Relaxed structures from a DFT study of CH3C(CH2)NCCH3 adsorbed on Al-terminated θ-CuAl2(001)

They can include metastable forms and reference structures, such as a clean host or a free molecule. Learned potentials proposed many of the starting structures, and made any amorphous part.

A slab (Al64C5Cu24H8N), relaxed in rev-vdW-DF2 with the first 48 atoms held:
102
Lattice="12.0884 0 0 0 12.0884 0 0 0 25" pbc="T T F"
Al 3.979 0.957 6
Al 10.023 0.957 6
Al 0.957 2.065 6
Al 7.001 2.065 6
Al 5.088 3.979 6
Al 11.132 3.979 6
Al 2.065 5.088 6
Al 8.11 5.088 6
Al 3.979 7.001 6
Al 10.023 7.001 6
Al 0.957 8.11 6
Al 7.001 8.11 6
Al 5.088 10.023 6
Al 11.132 10.023 6
Al 2.065 11.132 6
Al 8.11 11.132 6
Cu 0 0 7.218
Cu 6.044 0 7.218
Cu 3.022 3.022 7.218
Cu 9.066 3.022 7.218
Cu 0 6.044 7.218
Cu 6.044 6.044 7.218
Cu 3.022 9.066 7.218
Cu 9.066 9.066 7.218
Al 2.065 0.957 8.435
Al 8.11 0.957 8.435
Al 5.088 2.065 8.435
Al 11.132 2.065 8.435
Al 0.957 3.979 8.435
Al 7.001 3.979 8.435
Al 3.979 5.088 8.435
Al 10.023 5.088 8.435
Al 2.065 7.001 8.435
Al 8.11 7.001 8.435
Al 5.088 8.11 8.435
Al 11.132 8.11 8.435
Al 0.957 10.023 8.435
Al 7.001 10.023 8.435
Al 3.979 11.132 8.435
Al 10.023 11.132 8.435
Cu 0 0 9.653
Cu 6.044 0 9.653
Cu 3.022 3.022 9.653
Cu 9.066 3.022 9.653
Cu 0 6.044 9.653
Cu 6.044 6.044 9.653
Cu 3.022 9.066 9.653
Cu 9.066 9.066 9.653
Al 3.964 0.923 10.813
Al 9.992 0.954 10.82
Al 0.944 2.093 10.812
Al 6.986 2.074 10.8
Al 5.095 3.98 10.823
Al 11.149 3.987 10.816
Al 2.09 5.116 10.763
Al 8.105 5.122 10.831
Al 10.016 7.019 10.832
Al 7.006 8.1 10.801
Al 5.108 9.976 10.776
Al 2.056 11.13 10.789
Al 3.98 7.032 10.907
Al 0.955 8.123 10.865
Al 11.151 10.013 10.856
Al 8.095 11.109 10.869
Cu 12.049 0.056 12.121
Cu 3.038 2.984 12.105
Cu 9.07 3.051 12.118
Cu 12.075 6.055 12.101
Cu 3.005 9.054 12.083
Cu 6.033 12.034 12.127
Cu 5.987 6.085 12.186
Cu 9.095 9.079 12.189
Al 3.824 5.125 13.019
Al 2.104 0.921 13.088
Al 8.057 1.011 13.144
Al 5.143 2.069 13.085
Al 11.226 2.221 13.075
Al 6.968 3.96 13.102
Al 9.97 5.154 13.098
Al 11.223 8.133 13.127
Al 6.776 9.768 13.056
Al 3.949 11.101 13.077
Al 9.914 11.274 13.078
Al 1.046 4.059 13.159
Al 1.961 6.967 13.242
Al 8.092 7.003 13.151
Al 1.073 10.272 13.205
Al 4.801 7.997 13.558
C 0.406 8.93 14.578
N 1.617 8.103 14.789
H 3.77 6.609 15.519
C 3.903 7.699 15.485
C 2.652 8.453 15.543
H 10.717 9.703 15.554
C 11.695 9.275 15.834
H 2.104 10.526 15.827
H 4.618 8.015 16.255
C 2.649 9.721 16.344
H 11.491 8.367 16.43
H 0.088 10.005 16.505
H 3.679 10.05 16.536
H 2.159 9.563 17.319

A slab (Al64C5Cu24H8N), relaxed in rev-vdW-DF2 with the first 48 atoms held:
102
Lattice="12.0884 0 0 0 12.0884 0 0 0 25" pbc="T T F"
Al 3.979 0.957 6
Al 10.023 0.957 6
Al 0.957 2.065 6
Al 7.001 2.065 6
Al 5.088 3.979 6
Al 11.132 3.979 6
Al 2.065 5.088 6
Al 8.11 5.088 6
Al 3.979 7.001 6
Al 10.023 7.001 6
Al 0.957 8.11 6
Al 7.001 8.11 6
Al 5.088 10.023 6
Al 11.132 10.023 6
Al 2.065 11.132 6
Al 8.11 11.132 6
Cu 0 0 7.218
Cu 6.044 0 7.218
Cu 3.022 3.022 7.218
Cu 9.066 3.022 7.218
Cu 0 6.044 7.218
Cu 6.044 6.044 7.218
Cu 3.022 9.066 7.218
Cu 9.066 9.066 7.218
Al 2.065 0.957 8.435
Al 8.11 0.957 8.435
Al 5.088 2.065 8.435
Al 11.132 2.065 8.435
Al 0.957 3.979 8.435
Al 7.001 3.979 8.435
Al 3.979 5.088 8.435
Al 10.023 5.088 8.435
Al 2.065 7.001 8.435
Al 8.11 7.001 8.435
Al 5.088 8.11 8.435
Al 11.132 8.11 8.435
Al 0.957 10.023 8.435
Al 7.001 10.023 8.435
Al 3.979 11.132 8.435
Al 10.023 11.132 8.435
Cu 0 0 9.653
Cu 6.044 0 9.653
Cu 3.022 3.022 9.653
Cu 9.066 3.022 9.653
Cu 0 6.044 9.653
Cu 6.044 6.044 9.653
Cu 3.022 9.066 9.653
Cu 9.066 9.066 9.653
Al 10.019 0.929 10.784
Al 3.986 0.95 10.822
Al 0.945 2.091 10.797
Al 5.096 3.954 10.83
Al 11.146 3.974 10.812
Al 2.051 5.11 10.814
Al 8.102 5.085 10.805
Al 3.937 6.993 10.801
Al 10.015 6.991 10.776
Al 6.967 8.127 10.795
Al 5.082 10.014 10.823
Al 2.083 11.145 10.783
Al 8.125 11.117 10.797
Al 7.014 2.042 10.88
Al 0.938 8.109 10.928
Al 11.132 10.012 10.862
Cu 12.082 0.026 12.07
Cu 3.022 3.03 12.119
Cu 5.984 6.012 12.101
Cu 2.989 9.06 12.136
Cu 9.049 9.054 12.115
Cu 9.059 2.94 12.152
Cu 12.063 6.095 12.179
Cu 6.092 12.078 12.156
Al 9.891 5.067 13.028
Al 3.812 5.217 13.049
Al 8.433 0.612 13.077
Al 2.079 0.938 13.085
Al 5.111 2.084 13.127
Al 11.195 2.097 13.105
Al 6.959 3.939 13.118
Al 0.953 3.988 13.12
Al 7.956 6.979 13.115
Al 5.051 8.082 13.133
Al 6.928 9.947 13.102
Al 0.978 10.101 13.104
Al 3.95 11.175 13.104
Al 2.007 7.099 13.446
Al 10.554 7.68 13.421
Al 10.338 10.796 13.448
C 11.751 9.835 14.648
N 11.403 8.438 14.96
C 0.212 7.601 15.52
C 1.62 7.783 15.5
H 2.029 8.795 15.46
H 0.141 11.698 15.668
H 0.319 5.46 15.836
H 10.736 6.119 15.76
C 12.082 10.633 15.914
C 11.766 6.319 16.089
H 2.198 7.108 16.14
H 0.904 10.293 16.438
H 11.249 10.566 16.637
H 11.752 6.41 17.189
